Relaxed surfaces of Al2GaSiZnN5 (P21)

Miller indices refer to the conventional cell with roughly a = 6.3 Å, b = 5.0 Å, c = 13.5 Å, beta = 96.7°. A slab's termination, or an adsorbate's site, needn't be the most stable one. Unless it was free, the lattice is the bulk crystal's, which may come from another functional.

A (100) slab (16 Al, 8 Ga, 40 N, 8 Si and 8 Zn atoms), relaxed in r2SCAN with the first 31 atoms held:
80
Lattice="5.0468 0 0 0 13.4457 0 0 0 25.9648" pbc="T T F"
Al 2.521 9.047 10.694
N 3.13 7.283 10.935
Al 5.038 7.254 10.895
N 0.765 3.813 11.296
Si 2.511 3.757 11.322
Zn 5.045 1.957 11.515
N 3.006 2.087 11.483
Si 2.515 11.895 11.942
N 0.772 11.995 11.906
Zn 5.046 10.122 12.139
N 2.996 10.211 12.11
N 3.088 4.75 12.648
Al 2.516 6.548 12.559
N 0.617 6.624 12.576
Ga 5.041 4.768 12.781
Ga 2.519 1.269 13.184
N 0.582 1.303 13.34
N 3.106 12.865 13.266
Ga 5.043 12.899 13.422
Ga 2.518 9.4 13.826
N 3.141 7.544 14.03
Al 5.039 7.62 14.047
N 0.565 9.418 13.959
N 0.472 3.957 14.496
Zn 2.523 4.046 14.467
N 3.295 2.173 14.7
Si 5.039 2.273 14.664
N 0.482 12.081 15.123
Zn 2.522 12.211 15.091
N 3.288 10.355 15.31
Si 5.034 10.411 15.284
N 3.097 12.084 6.961
N 0.598 0.575 7.103
Ga 2.424 0.336 7.165
Ga 4.868 12.329 7.335
N 0.58 8.694 7.723
N 3.156 6.802 7.838
Ga 2.421 8.499 7.821
Al 4.919 7.037 8.019
N 0.5 3.224 8.306
N 3.3 1.469 8.45
Si 0.021 1.599 8.399
Zn 2.41 3.24 8.427
Zn 2.516 11.475 8.786
N 0.488 11.363 8.88
Si 5.043 9.703 9.027
N 3.29 9.637 9.068
N 0.614 6.152 9.448
Al 2.52 6.152 9.476
Al 0.005 4.357 9.646
N 3.165 4.435 9.842
N 0.63 0.832 9.908
Al 2.52 0.883 10.104
Al 0.004 12.559 10.301
N 0.622 9.012 10.532
N 3.161 12.585 10.47
N 0.604 6.889 15.675
Al 2.513 6.9 15.689
Al 5.039 5.121 15.903
N 0.656 1.575 16.127
N 3.142 5.173 16.068
Al 2.534 1.659 16.372
Al 0.024 13.304 16.545
N 3.192 13.363 16.723
N 0.637 9.737 16.77
Al 2.527 9.76 16.945
N 3.141 8.003 17.148
Al 5.045 8.015 17.13
Zn 4.942 2.727 17.576
Si 2.547 4.411 17.593
N 0.775 4.502 17.557
N 3.04 2.805 17.693
Si 2.393 12.391 17.878
N 0.796 12.71 18.106
Zn 4.955 10.995 18.211
N 3.041 10.92 18.295
Al 2.396 7.106 18.569
Ga 4.944 5.671 18.77
N 0.639 7.365 18.76
N 3.113 5.471 18.881

A (10-2) slab (24 Al, 12 Ga, 60 N, 12 Si and 12 Zn atoms), relaxed in r2SCAN:
120
Lattice="5.0468 0 0 0 17.2769 0 0 0 28.6363" pbc="T T F"
N 3.046 4.47 7.031
Zn 4.93 4.243 7.14
N 3.168 7.299 7.589
Al 4.943 7.326 7.724
N 0.614 2.573 7.752
Ga 2.411 2.912 7.792
N 3.16 10.408 7.939
Si 2.547 5.757 8.045
N 0.782 5.795 8.09
Al 4.904 10.404 8.232
Al 2.542 8.783 8.534
N 3.034 13.641 8.53
N 0.629 8.769 8.564
Zn 4.927 13.537 8.663
Ga 2.55 11.879 8.989
N 3.188 16.475 9.113
N 0.598 11.768 9.204
Al 4.964 16.567 9.211
N 3.311 2.215 9.317
Si 0.011 2.311 9.327
Si 2.56 14.922 9.536
N 0.796 15.025 9.608
N 3.081 5.489 9.749
N 0.659 0.791 9.916
Ga 5.036 5.377 9.872
Al 2.541 0.669 10.022
N 3.134 8.479 10.387
Al 5.031 8.484 10.403
N 0.474 3.598 10.48
Zn 2.532 3.702 10.537
N 3.303 11.448 10.812
Si 5.033 11.506 10.86
N 0.621 6.831 11.047
Al 2.526 6.803 10.973
N 3.103 14.672 11.221
N 0.641 9.958 11.365
Ga 5.037 14.566 11.369
Al 2.541 9.895 11.476
Zn 5.04 0.432 11.857
N 3.007 0.537 11.877
N 0.5 12.782 11.931
Zn 2.542 12.893 11.973
Al 0.001 3.409 12.3
N 3.155 3.342 12.434
Ga 2.531 16.016 12.469
N 0.588 15.93 12.607
N 3.144 6.443 12.723
Al 5.041 6.479 12.797
Si 2.516 1.802 12.973
N 0.77 1.864 13.008
Zn 0.003 9.599 13.281
N 3.003 9.678 13.311
N 0.61 4.808 13.403
Al 2.517 4.805 13.45
Al 0.012 12.615 13.755
Ga 2.523 7.882 13.907
N 3.173 12.514 13.909
N 0.57 7.795 14.023
Si 0 15.646 14.232
N 3.303 15.556 14.183
Si 2.523 10.97 14.404
N 0.78 11.06 14.454
N 3.093 1.545 14.613
Ga 5.046 1.458 14.729
N 0.65 14.103 14.727
Al 2.536 14.002 14.881
N 3.133 4.531 15.233
Al 5.04 4.535 15.186
N 0.479 16.938 15.326
Zn 2.527 17.017 15.356
N 3.294 7.476 15.628
Si 5.039 7.537 15.663
Al 2.518 2.861 15.839
N 0.621 2.897 15.913
N 3.112 10.687 16.029
N 0.632 5.997 16.202
Ga 0.007 10.601 16.167
Al 2.524 5.931 16.336
Zn 0.019 13.723 16.663
N 3.023 13.835 16.705
N 0.483 8.802 16.76
Zn 2.517 8.908 16.78
Al 0.017 16.722 17.161
Ga 2.513 12.051 17.267
N 3.164 16.659 17.271
N 0.58 11.945 17.415
N 3.145 2.509 17.59
Al 0.002 2.537 17.663
Si 2.51 15.111 17.776
N 0.779 15.169 17.824
Zn 0.009 5.638 18.099
N 0.611 0.86 18.25
Al 2.508 0.855 18.233
N 2.997 5.741 18.156
Al 0.018 8.671 18.614
N 3.183 8.549 18.72
Ga 2.512 3.963 18.764
N 0.558 3.85 18.887
N 3.319 11.591 19.028
Si 0.037 11.694 19.1
Si 2.534 7.028 19.31
N 0.788 7.125 19.319
Al 2.441 10.05 19.425
N 3.122 14.849 19.432
N 0.665 10.142 19.523
Ga 0.027 14.738 19.647
Zn 2.403 13.079 19.973
Al 0.019 0.556 20.102
N 3.152 0.571 20.072
N 0.51 12.976 20.107
Al 2.38 16.213 20.404
N 3.306 3.545 20.546
Si 0.024 3.583 20.591
N 0.636 16.209 20.697
Ga 4.935 6.428 20.844
Al 2.42 2.014 20.913
N 3.137 6.767 20.885
N 0.645 2.04 21.047
Zn 2.407 5.097 21.496
N 0.522 4.869 21.605

A (001) slab (8 Al, 4 Ga, 20 N, 4 Si and 4 Zn atoms), relaxed in r2SCAN:
40
Lattice="5.0468 0 0 0 6.2561 0 0 0 25.5492" pbc="T T F"
N 3.191 1.707 7.036
N 3.118 4.558 7.045
Al 4.925 1.574 7.288
Ga 4.906 4.651 7.28
N 0.804 3.086 7.695
Zn 2.532 0.016 7.759
Si 2.566 3.11 7.758
N 0.52 0.017 8.027
N 2.99 3.083 9.533
Zn 5.033 3.1 9.685
Si 5.033 6.25 9.736
N 3.305 0.017 9.764
N 0.64 1.394 10.549
Al 2.54 1.539 10.506
Ga 2.538 4.688 10.517
N 0.578 4.821 10.538
Al 5.045 1.532 12.339
N 3.139 1.574 12.303
Al 5.046 4.704 12.341
N 3.149 4.681 12.404
N 0.626 3.127 13.145
Al 2.522 0.021 13.21
Al 2.522 3.104 13.208
N 0.615 6.234 13.246
Al 0.017 0.013 15.043
N 3.164 0.158 15
N 3.102 2.988 15.011
Ga 0.015 3.12 15.032
N 0.782 1.535 15.785
Si 2.509 1.558 15.813
Zn 2.509 4.708 15.864
N 0.466 4.725 16.016
N 3.044 1.535 17.522
Zn 0.008 1.537 17.791
Si 0.043 4.699 17.792
N 3.327 4.722 17.854
Ga 2.383 3.158 18.269
Al 2.402 6.234 18.261
N 0.594 3.251 18.504
N 0.667 6.102 18.513

A (10-3) slab (24 Al, 12 Ga, 60 N, 12 Si and 12 Zn atoms), relaxed in r2SCAN:
120
Lattice="5.0468 0 0 0 21.789 0 0 0 25.2846" pbc="T T F"
N 3.049 8.607 7.026
Zn 4.937 8.367 7.109
N 0.618 6.598 7.311
Ga 2.416 6.916 7.426
N 3.048 16.845 7.412
Zn 4.933 16.596 7.464
N 0.613 14.827 7.66
N 3.196 3.05 7.83
Ga 2.41 15.15 7.78
Al 4.962 2.988 7.988
N 0.668 1.363 8.112
Al 2.438 1.491 8.209
N 3.192 11.223 8.235
Si 2.558 9.627 8.31
N 0.796 9.684 8.396
Al 4.969 11.272 8.351
N 3.172 19.473 8.611
N 0.783 17.89 8.74
Si 2.547 17.862 8.692
N 3.314 5.903 8.763
Si 0.016 5.959 8.777
Al 4.954 19.471 8.752
N 0.654 4.34 9.005
Al 2.544 4.24 9.072
N 3.31 14.12 9.104
Si 0.011 14.21 9.134
Al 2.54 12.452 9.445
N 0.658 12.594 9.364
N 3.161 0.583 9.641
Al 0.007 0.626 9.661
N 3.101 8.966 9.885
Al 2.526 20.628 9.92
N 0.624 20.655 9.927
Ga 5.044 8.816 10.003
N 0.484 6.946 10.188
Zn 2.535 7.059 10.287
N 3.08 17.223 10.296
Ga 5.038 17.082 10.387
N 0.473 15.207 10.548
Zn 2.53 15.295 10.618
Zn 0.006 3.576 10.832
N 2.999 3.653 10.87
Ga 2.521 1.77 11.106
N 0.568 1.64 11.181
Zn 5.039 11.786 11.17
N 3.005 11.893 11.217
Ga 2.528 10.003 11.406
N 0.584 9.883 11.526
N 3.131 19.984 11.622
Al 5.032 20.002 11.611
Al 2.518 18.215 11.795
Al 0.007 6.402 11.929
N 0.616 18.231 11.864
N 3.165 6.278 12.069
Si 2.519 4.661 12.228
N 0.774 4.735 12.3
Al 0 14.606 12.276
N 3.154 14.51 12.379
N 0.769 12.939 12.606
Si 2.515 12.884 12.565
N 3.293 0.981 12.679
Si 5.039 1.036 12.719
N 0.631 21.199 12.905
N 3.297 9.185 12.984
Al 2.524 21.103 13.009
Si 5.042 9.258 13.057
N 0.642 7.642 13.215
Al 2.53 7.518 13.355
N 3.139 17.478 13.421
Al 5.041 17.494 13.49
N 0.608 15.725 13.662
Al 2.509 15.707 13.673
N 3.107 4.037 13.759
Ga 0.005 3.917 13.879
N 0.482 2.027 14.068
Zn 2.516 2.134 14.114
N 3.091 12.28 14.104
Ga 5.044 12.15 14.179
N 0.476 10.267 14.414
Zn 2.529 10.344 14.453
Zn 0.006 20.414 14.666
N 2.996 20.502 14.736
Ga 2.514 18.627 14.898
Zn 0.011 6.861 14.997
N 0.556 18.486 14.989
N 3.007 6.974 15.097
Ga 2.52 5.104 15.282
N 0.578 4.954 15.399
Al 0.002 15.081 15.365
N 3.147 15.054 15.358
N 0.637 13.336 15.644
Al 2.53 13.294 15.623
Al 0.017 1.468 15.839
N 3.181 1.326 15.921
Al 0.02 9.68 16.213
Si 2.534 21.499 16.151
N 0.787 21.589 16.181
N 3.178 9.58 16.279
N 0.791 8.017 16.521
Si 2.539 7.961 16.508
Al 2.431 16.238 16.533
N 3.307 17.819 16.544
Si 0.024 17.847 16.593
N 0.649 16.236 16.674
Al 2.446 2.648 16.934
N 3.319 4.235 16.888
N 0.668 2.697 17.05
Si 0.035 4.293 16.975
Al 4.961 12.429 17.076
N 3.191 12.557 17.172
Al 2.439 10.932 17.297
N 0.672 10.87 17.455
Ga 4.933 20.559 17.505
N 3.137 20.882 17.624
Zn 2.41 19.113 17.821
Ga 4.939 7.004 17.859
N 0.525 18.864 17.873
N 3.142 7.322 17.973
Zn 2.414 5.553 18.176
N 0.525 5.313 18.258

A (101) slab (16 Al, 8 Ga, 40 N, 8 Si and 8 Zn atoms), relaxed in r2SCAN:
80
Lattice="5.0468 0 0 0 15.4709 0 0 0 25.6448" pbc="T T F"
N 0.526 9.844 7.024
N 0.597 6.913 7.056
Zn 2.424 10.03 7.14
Ga 2.431 6.785 7.248
Si 0.027 8.405 7.781
N 3.304 8.355 7.855
N 3.169 5.247 7.965
Al 4.929 5.555 8.031
Al 4.945 11.239 7.962
N 3.202 11.585 7.985
N 0.627 8.359 9.489
N 0.787 11.679 9.512
Al 2.531 8.48 9.626
Si 2.535 11.595 9.551
N 0.625 5.334 9.696
Al 2.527 5.341 9.718
N 0.51 2.215 9.832
N 0.603 14.788 9.784
Zn 2.417 2.294 9.937
Ga 2.424 14.659 9.94
N 2.997 10.116 10.445
N 3.128 12.997 10.428
Zn 0.012 10.021 10.515
Ga 0.009 13.128 10.506
Si 0.038 0.76 10.561
Al 0.012 3.791 10.6
Al 0.001 6.935 10.566
N 3.137 6.964 10.572
N 3.318 0.671 10.667
N 3.175 3.932 10.771
N 0.647 0.666 12.25
N 0.776 3.961 12.329
N 0.629 7.024 12.347
Ga 2.529 10.054 12.34
Al 2.534 0.8 12.426
Si 2.518 3.911 12.402
Al 2.525 6.949 12.356
N 0.491 13.024 12.429
Zn 2.536 13.125 12.419
N 0.575 10.114 12.451
Zn 0.013 2.346 13.226
N 3.014 2.447 13.216
N 3.098 5.357 13.194
Si 5.041 11.56 13.242
Al 0.011 14.671 13.219
Ga 0.005 5.417 13.305
N 3.152 8.447 13.298
Al 0.001 8.522 13.288
N 3.299 11.51 13.316
N 3.171 14.805 13.394
N 0.651 11.539 14.874
Al 2.535 11.679 15.045
N 0.795 14.799 14.978
Ga 2.532 2.343 15.139
Zn 2.535 5.45 15.13
N 0.613 8.507 15.073
Al 2.525 8.536 15.079
Si 2.562 14.711 15.084
N 0.604 2.474 15.216
N 0.474 5.355 15.2
Ga 4.948 0.812 15.704
Zn 4.94 13.177 15.708
N 3.033 13.256 15.813
N 3.126 0.683 15.861
Al 0.004 10.13 15.927
N 3.148 10.137 15.949
Al 0.008 6.991 16.019
N 3.31 3.792 16.132
Si 0.012 3.876 16.094
N 3.15 7.112 16.155
Al 2.405 9.916 17.614
N 0.678 3.886 17.66
Al 2.422 4.232 17.683
N 0.646 10.223 17.68
N 0.78 7.116 17.79
Si 2.551 7.066 17.864
Ga 4.954 8.686 18.397
Zn 4.947 5.441 18.505
N 3.05 5.627 18.62
N 3.121 8.557 18.589

A (102) slab (24 Al, 12 Ga, 60 N, 12 Si and 12 Zn atoms), relaxed in r2SCAN with the first 44 atoms held:
120
Lattice="5.0468 0 0 0 19.3956 0 0 0 26.8315" pbc="T T F"
Al 5.038 6.017 11.233
N 3.13 6.064 11.246
Zn 2.522 12.511 11.278
N 0.482 12.432 11.386
Zn 2.523 1.306 11.724
Al 0.003 14.237 11.685
N 0.472 1.257 11.802
N 3.163 14.39 11.796
Al 5.045 3.058 12.144
Ga 2.518 9.542 12.108
N 3.151 3.182 12.225
N 0.565 9.642 12.198
Ga 2.519 17.748 12.518
N 3.288 11.227 12.635
Si 5.034 11.253 12.58
N 0.582 17.874 12.616
N 0.617 6.611 12.927
Si 5.039 0.072 13.01
Al 2.516 6.541 12.963
N 3.295 0.018 13.102
N 0.772 14.841 13.28
Al 5.039 8.318 13.418
Si 2.515 14.787 13.371
N 3.141 8.248 13.455
N 0.765 3.632 13.747
Si 2.511 3.606 13.802
N 3.106 16.381 13.766
Ga 5.043 16.506 13.864
N 3.088 5.217 14.184
N 0.628 11.677 14.157
Al 2.521 11.801 14.238
Ga 5.041 5.317 14.274
N 0.64 0.469 14.586
N 2.996 13.602 14.579
Al 2.527 0.622 14.697
Zn 5.046 13.553 14.658
N 3.006 2.427 14.995
Zn 5.045 2.348 15.104
N 0.606 8.795 15.136
Al 2.514 8.843 15.149
Al 5.038 10.553 15.541
N 3.13 10.601 15.554
Zn 2.522 17.048 15.586
N 0.482 16.969 15.694
N 0.515 7.884 7.064
Zn 2.408 8.102 7.111
N 3.193 9.818 7.5
N 0.519 16.094 7.508
Al 4.937 9.482 7.577
Zn 2.416 16.307 7.578
N 0.576 5.096 7.897
N 3.197 18.039 7.925
Al 4.94 17.694 8.01
Ga 2.397 5.08 8.074
Si 0.023 6.708 8.196
N 3.299 6.696 8.283
N 0.597 13.323 8.303
Ga 2.421 13.268 8.473
Si 0.033 14.919 8.642
N 0.64 2.105 8.715
N 3.312 14.887 8.762
Al 2.389 2.061 8.928
Si 2.527 10.247 9.006
N 0.781 10.313 8.953
Al 0.01 3.768 9.07
N 3.159 3.719 9.157
N 0.782 18.51 9.393
Si 2.531 18.474 9.433
N 3.125 11.833 9.451
Ga 0.007 11.977 9.512
N 0.619 7.137 9.846
N 3.114 0.681 9.864
Ga 0.009 0.797 9.914
Al 2.516 7.292 9.943
N 2.993 9.081 10.276
N 0.636 15.322 10.285
Zn 0.004 9.006 10.37
Al 2.524 15.508 10.404
N 3.003 17.307 10.688
N 0.601 4.272 10.839
Zn 0.008 17.207 10.802
Al 2.495 4.321 10.892
Zn 2.529 5.852 16.016
Al 5.035 18.76 15.968
N 0.469 5.778 16.108
N 3.154 18.93 16.086
Al 5.043 7.572 16.444
Ga 2.52 14.093 16.402
N 3.145 7.727 16.541
N 0.561 14.16 16.508
Ga 2.529 2.87 16.875
N 0.6 3.021 16.934
Si 5.025 15.775 16.875
N 3.282 15.76 16.954
N 0.63 11.139 17.227
Al 2.523 11.065 17.299
N 3.304 4.539 17.431
Si 0.004 4.609 17.378
N 0.782 19.361 17.609
Si 2.551 19.298 17.733
N 3.146 12.767 17.752
Al 5.041 12.826 17.768
Ga 4.936 1.587 17.908
N 3.113 1.51 18.073
N 0.78 8.166 18.108
Si 2.55 8.154 18.193
Ga 4.937 9.791 18.333
N 3.107 9.769 18.495
N 0.64 16.198 18.482
Al 2.543 16.37 18.647
Al 2.416 5.376 18.807
Zn 4.921 18.007 18.764
N 0.672 5.039 18.882
N 3.02 18.12 18.852
Zn 4.936 6.756 19.273
N 3.043 6.974 19.32
Al 2.406 13.555 19.28
N 0.643 13.31 19.429
Al 4.922 14.923 19.619
N 3.164 15.08 19.847

A (10-1) slab (16 Al, 8 Ga, 40 N, 8 Si and 8 Zn atoms), relaxed in r2SCAN with the first 28 atoms held:
80
Lattice="5.0468 0 0 0 14.1598 0 0 0 25.7866" pbc="T T F"
N 3.288 9.139 11.109
Si 5.034 9.2 11.111
Ga 2.519 13.989 11.112
N 0.582 13.951 11.267
N 3.13 6.219 11.73
Al 5.038 6.211 11.681
N 0.482 10.771 11.699
Zn 2.522 10.902 11.727
N 0.628 7.934 12.141
N 3.088 3.192 12.157
Ga 5.041 3.15 12.285
Al 2.521 7.911 12.288
Si 5.039 0.082 12.882
Al 2.516 4.846 12.867
N 0.617 4.908 12.916
N 3.295 14.136 12.871
N 0.472 1.668 13.47
Zn 2.523 1.761 13.483
Al 0.003 11.236 13.468
N 3.163 11.197 13.653
N 0.64 12.966 13.889
Zn 5.046 8.243 14.058
N 2.996 8.335 14.072
Al 2.527 12.927 14.074
N 3.141 5.096 14.626
Al 5.039 5.157 14.675
Si 2.515 9.922 14.659
N 0.772 10.027 14.671
N 3.311 2.091 6.974
Si 4.902 2.275 7.312
N 0.524 3.757 7.61
Zn 2.438 3.674 7.665
N 3.176 13.27 7.769
Al 4.946 13.378 7.816
N 0.671 0.867 7.859
Al 2.547 0.817 8.057
N 3.024 10.419 8.211
Zn 4.917 10.364 8.363
Si 2.549 11.967 8.717
N 0.784 12.095 8.745
N 3.159 7.174 8.754
Al 4.911 7.264 9.014
Al 5.044 4.212 9.326
Ga 2.549 8.918 9.252
N 3.158 4.159 9.504
N 0.592 8.889 9.467
N 2.984 1.311 9.909
N 0.626 5.869 9.916
Al 2.53 5.9 9.919
Zn 5.017 1.209 9.989
N 3.089 12.308 10.385
Si 2.511 2.886 10.523
N 0.76 2.957 10.53
Ga 5.02 12.245 10.558
Al 5.044 2.085 15.238
Ga 2.495 6.864 15.223
N 3.147 2.049 15.403
N 0.551 6.792 15.376
N 0.594 3.772 15.819
Al 2.497 3.768 15.802
N 3.022 13.382 15.843
Zn 5.04 13.185 15.882
N 3.128 10.233 16.293
N 0.767 0.842 16.428
Si 2.513 0.762 16.441
Ga 0.015 10.199 16.562
Ga 2.32 11.888 16.827
N 3.3 7.068 17.032
Si 0.018 7.158 17.055
N 0.554 11.887 17.226
Zn 2.391 8.797 17.42
N 3.13 4.12 17.65
N 0.508 8.684 17.571
Al 5.045 4.165 17.654
Al 2.405 5.778 17.92
Ga 4.944 1.288 18.046
N 0.632 5.853 18.031
N 3.102 1.082 18.055
Al 2.37 2.675 18.516
N 0.618 2.819 18.802

A (10-4) slab (32 Al, 16 Ga, 80 N, 16 Si and 16 Zn atoms), relaxed in r2SCAN:
160
Lattice="5.0468 0 0 0 27.0056 0 0 0 27.8699" pbc="T T F"
N 0.623 3.028 7.036
Zn 4.939 4.792 7.08
N 3.057 5.055 7.057
Ga 2.411 3.328 7.181
N 3.33 2.108 8.336
Si 0.044 2.144 8.381
N 0.672 0.57 8.478
N 0.788 5.922 8.511
Si 2.549 5.896 8.454
N 3.174 7.506 8.589
N 0.668 11.255 8.622
N 3.195 12.963 8.599
N 0.617 16.564 8.609
N 3.049 18.591 8.632
Al 4.956 7.483 8.728
Al 2.438 11.364 8.735
Al 4.962 12.879 8.743
Zn 4.937 18.343 8.675
Al 2.409 0.607 8.754
Ga 2.415 16.858 8.769
N 0.471 3.017 9.947
N 0.653 14.074 9.944
N 3.312 15.656 9.939
Zn 0.006 26.491 9.949
Ga 5.044 4.885 10.026
N 3.085 5.05 9.958
Al 2.527 8.474 10.039
N 3.159 10.248 10.013
Al 0.006 10.287 10.038
Al 2.542 13.964 9.996
Si 0.014 15.709 9.96
Zn 2.526 3.124 10.05
N 0.624 8.506 10.051
Si 2.556 19.407 10.051
N 0.794 19.453 10.144
N 3.189 20.998 10.218
N 0.59 24.633 10.189
N 3.041 26.626 10.185
Al 4.967 21.028 10.342
Ga 2.385 24.852 10.359
N 0.482 16.478 11.503
N 3.099 18.521 11.511
N 0.654 22.18 11.545
N 3.309 23.72 11.522
Al 0.018 2.166 11.571
Al 2.523 5.817 11.581
N 3.133 7.599 11.636
Al 5.034 7.616 11.626
Ga 2.521 11.217 11.632
Zn 0.005 13.048 11.636
Zn 2.533 16.574 11.618
Ga 5.042 18.354 11.604
Al 2.534 22.015 11.609
Si 0.011 23.815 11.56
Si 2.512 0.448 11.684
N 0.781 0.471 11.697
N 3.163 2.066 11.684
N 0.62 5.83 11.654
N 0.566 11.081 11.687
N 2.997 13.118 11.688
N 0.613 3.083 13.125
N 3.146 4.856 13.08
Al 5.044 4.861 13.149
N 0.631 8.629 13.071
N 3.291 10.211 13.075
Si 5.036 10.263 13.12
Al 0.005 15.685 13.145
N 0.471 24.591 13.093
Ga 0.012 26.491 13.149
N 3.1 26.607 13.096
Al 2.522 3.066 13.175
Al 2.524 8.511 13.159
Si 2.517 13.919 13.178
Ga 2.526 19.316 13.171
Zn 5.038 21.116 13.211
Zn 2.517 24.659 13.19
N 0.772 13.982 13.259
N 3.163 15.542 13.266
N 0.582 19.183 13.268
N 3.004 21.212 13.272
N 0.48 11.049 14.598
N 3.105 13.078 14.602
N 0.639 16.72 14.604
N 3.295 18.279 14.611
Al 2.521 0.395 14.721
N 3.136 2.173 14.745
Al 5.045 2.189 14.695
Ga 2.536 5.771 14.721
Zn 5.041 7.603 14.68
Zn 2.515 11.145 14.659
Ga 0.002 12.946 14.699
Al 2.528 16.576 14.725
Si 5.04 18.343 14.692
Al 0 23.75 14.711
N 0.623 0.4 14.79
N 0.576 5.655 14.774
N 2.994 7.671 14.777
Si 2.513 21.999 14.75
N 0.768 22.05 14.795
N 3.154 23.633 14.798
N 0.639 3.19 16.186
N 3.304 4.785 16.173
Si 5.035 4.808 16.186
N 0.473 19.143 16.182
Zn 2.528 19.213 16.234
Ga 5.044 21.044 16.238
N 3.09 21.18 16.183
Al 2.51 24.646 16.244
N 0.61 24.662 16.234
N 3.144 26.431 16.216
Al 2.542 3.09 16.299
Si 2.534 8.446 16.31
N 0.786 8.542 16.348
N 3.177 10.082 16.325
Al 0.011 10.247 16.261
Ga 2.519 13.908 16.266
Zn 0.01 15.688 16.252
Al 0 26.444 16.289
N 0.576 13.741 16.359
N 3.006 15.783 16.367
Ga 4.908 7.409 17.511
Al 2.444 11.234 17.528
N 0.517 5.635 17.685
N 3.114 7.628 17.681
N 0.665 11.263 17.652
N 3.317 12.809 17.726
Ga 2.521 0.371 17.844
Zn 0.003 2.132 17.82
Si 0.033 12.855 17.819
Al 2.53 21.974 17.832
Al 0.003 23.787 17.831
N 3.147 23.756 17.819
N 0.562 0.206 17.912
N 2.994 2.239 17.923
Zn 2.529 5.771 17.921
N 0.789 16.606 17.931
Si 2.538 16.552 17.91
N 3.176 18.187 17.926
Al 0.019 18.298 17.874
N 0.636 22.013 17.857
Al 4.932 4.649 19.116
Ga 4.938 15.403 19.101
Al 2.439 19.382 19.126
Al 4.961 20.897 19.135
Al 2.432 24.779 19.142
N 0.525 13.671 19.238
Zn 2.413 13.919 19.195
N 3.191 21.006 19.248
N 3.141 15.698 19.261
N 0.672 19.298 19.271
N 0.651 24.756 19.281
N 3.195 4.686 19.392
N 3.311 26.34 19.358
Si 0.026 26.365 19.416
N 0.807 3.147 19.534
Si 2.567 3.112 19.489
Ga 4.934 1.928 20.689
N 0.533 0.201 20.813
Zn 2.415 0.464 20.79
N 3.147 2.228 20.834
